Relaxed surfaces of NiTeO4 (P21/c)

Miller indices refer to the conventional cell with roughly a = 5.5 Å, b = 4.7 Å, c = 5.6 Å, beta = 113.3°. A slab's termination, or an adsorbate's site, needn't be the most stable one. Unless it was free, the lattice is the bulk crystal's, which may come from another functional.

A (100) slab (8 Ni, 32 O and 8 Te atoms), relaxed in r2SCAN+U:
48
Lattice="4.662 5.5684 0 -4.662 5.5684 0 0 0 24.4473" pbc="T T F"
Ni -2.18 2.922 6.312
Ni -2.179 8.488 6.313
O -0.83 4.042 6.755
O -1.562 6.763 6.755
O 3.1 6.765 6.754
O -0.827 9.608 6.753
O 1.17 2.538 7.652
O -3.509 5.267 7.675
O 1.154 5.266 7.674
O 1.169 8.106 7.652
Te -0.005 3.939 8.427
Te -2.366 6.628 8.434
Te 2.296 6.63 8.434
Te -0.006 9.507 8.427
O -1.107 2.44 9.17
O -1.244 5.231 9.225
O 3.417 5.231 9.223
O -1.108 8.009 9.171
O 0.855 3.794 10.08
O -3.236 6.586 10.08
O 1.426 6.586 10.079
O 0.855 9.363 10.08
Ni -0.039 2.207 10.949
Ni -0.039 7.776 10.948
Ni -2.37 4.977 10.996
Ni 2.292 4.977 10.997
O -1.476 3.391 11.866
O -0.907 6.169 11.866
O 3.756 6.169 11.866
O -1.475 8.96 11.867
O 1.084 1.955 12.723
O 1.084 7.523 12.721
O -3.437 4.745 12.776
O 1.226 4.748 12.777
Te -0.036 0.554 13.511
Te -2.336 3.244 13.518
Te 2.326 3.245 13.519
Te -0.036 6.123 13.511
O -1.179 1.917 14.271
O -1.16 4.645 14.293
O 3.5 4.645 14.295
O -1.179 7.485 14.271
O 1.502 3.146 15.193
O -3.895 5.99 15.191
O 0.766 5.992 15.191
O 1.502 8.712 15.191
Ni 0.154 4.268 15.635
Ni 0.153 9.834 15.634

A (100) slab with H added as an adsorbate (1 H, 8 Ni, 32 O and 8 Te atoms, net moment 1 μB), relaxed in r2SCAN+U with the first 14 atoms held:
49
Lattice="4.662 5.5684 0 -4.662 5.5684 0 0 0 24.4473" pbc="T T F"
Ni -2.18 2.922 6.312
Ni -2.179 8.488 6.313
O -0.83 4.042 6.755
O -1.562 6.763 6.755
O 3.1 6.765 6.754
O -0.827 9.608 6.753
O 1.17 2.538 7.652
O -3.509 5.267 7.675
O 1.154 5.266 7.674
O 1.169 8.106 7.652
Te -0.005 3.939 8.427
Te -2.366 6.628 8.434
Te 2.296 6.63 8.434
Te -0.006 9.507 8.427
O -1.108 2.443 9.169
O -1.242 5.23 9.226
O 3.412 5.228 9.22
O -1.11 8.011 9.177
O 0.861 3.795 10.079
O -3.232 6.581 10.083
O 1.412 6.582 10.072
O 0.856 9.364 10.081
Ni -0.037 2.218 10.93
Ni -2.351 4.966 11.002
Ni 2.282 4.977 10.992
Ni -0.038 7.783 10.959
O 3.69 6.201 11.795
O -1.445 3.39 11.883
O -0.903 6.176 11.883
O -1.431 8.999 11.926
O 1.08 1.998 12.705
O 1.076 7.529 12.75
O -3.397 4.731 12.777
O 1.244 4.759 12.821
Te -0.1 0.562 13.451
Te -2.338 3.261 13.529
Te -0.033 6.125 13.529
Te 2.32 3.238 13.552
O -1.21 1.933 14.317
O -1.152 4.657 14.318
O -1.214 7.451 14.312
O 3.449 4.602 14.437
O 1.414 3.041 15.233
O 0.776 5.995 15.218
O 1.488 8.769 15.215
O -3.857 5.987 15.429
H 1.045 1.336 15.689
Ni 0.152 4.286 15.663
Ni 0.111 9.799 15.739

A (100) slab with H added as an adsorbate (1 H, 8 Ni, 32 O and 8 Te atoms, net moment 1 μB), relaxed in r2SCAN+U with the first 14 atoms held:
49
Lattice="4.662 5.5684 0 -4.662 5.5684 0 0 0 24.4473" pbc="T T F"
Ni -2.18 2.922 6.312
Ni -2.179 8.488 6.313
O -0.83 4.042 6.755
O -1.562 6.763 6.755
O 3.1 6.765 6.754
O -0.827 9.608 6.753
O 1.17 2.538 7.652
O -3.509 5.267 7.675
O 1.154 5.266 7.674
O 1.169 8.106 7.652
Te -0.005 3.939 8.427
Te -2.366 6.628 8.434
Te 2.296 6.63 8.434
Te -0.006 9.507 8.427
O -1.104 2.437 9.174
O -1.248 5.228 9.224
O 3.418 5.229 9.217
O -1.105 8.009 9.168
O 0.857 3.793 10.078
O -3.234 6.588 10.082
O 1.428 6.584 10.08
O 0.849 9.367 10.084
Ni -0.048 7.789 10.945
Ni -0.03 2.205 10.976
Ni -2.381 4.975 10.997
Ni 2.32 4.965 10.97
O -1.461 3.4 11.889
O -0.934 6.168 11.858
O 3.764 6.153 11.851
O -1.498 8.913 11.869
O 1.232 4.711 12.689
O 1.038 7.601 12.695
O 1.018 1.968 12.804
O -3.393 4.79 12.798
Te -0.093 0.483 13.535
Te -2.346 3.242 13.531
Te 2.298 3.285 13.534
Te -0.034 6.047 13.457
O -1.327 1.797 14.301
O -1.116 4.567 14.34
O 3.513 4.626 14.283
O -1.239 7.483 14.326
O 1.442 3.325 15.192
O -3.832 6.099 15.193
O 1.39 8.959 15.17
H -3.563 5.168 15.363
Ni 0.149 4.426 15.849
Ni 0.005 7.885 15.781
O 0.192 6.165 16.339

A (100) slab (8 Ni, 32 O and 8 Te atoms), relaxed in r2SCAN+U with the first 14 atoms held:
48
Lattice="4.662 5.5684 0 -4.662 5.5684 0 0 0 24.4473" pbc="T T F"
Ni -2.18 2.922 6.312
Ni -2.179 8.488 6.313
O -0.83 4.042 6.755
O -1.562 6.763 6.755
O 3.1 6.765 6.754
O -0.827 9.608 6.753
O 1.17 2.538 7.652
O -3.509 5.267 7.675
O 1.154 5.266 7.674
O 1.169 8.106 7.652
Te -0.005 3.939 8.427
Te -2.366 6.628 8.434
Te 2.296 6.63 8.434
Te -0.006 9.507 8.427
O -1.105 2.438 9.174
O -1.248 5.228 9.224
O 3.416 5.227 9.217
O -1.106 8.009 9.167
O 0.855 3.793 10.08
O -3.235 6.591 10.081
O 1.428 6.579 10.08
O 0.849 9.368 10.083
Ni -0.048 7.783 10.941
Ni -0.039 2.213 10.976
Ni -2.382 4.983 10.999
Ni 2.321 4.955 10.967
O 3.76 6.154 11.839
O -1.468 3.412 11.897
O -0.934 6.174 11.86
O -1.489 8.925 11.874
O 1.265 4.747 12.691
O 1.043 7.609 12.695
O 1.018 1.981 12.79
O -3.4 4.807 12.804
Te -0.103 0.484 13.521
Te -2.356 3.257 13.542
Te 2.299 3.291 13.533
Te -0.031 6.061 13.461
O -1.324 1.801 14.297
O -1.106 4.557 14.335
O 3.514 4.637 14.302
O -1.234 7.502 14.331
O 1.42 3.291 15.19
O -3.805 6.132 15.19
O 1.394 8.952 15.173
Ni 0.024 7.883 15.788
Ni 0.119 4.404 15.856
O 0.289 6.15 16.271
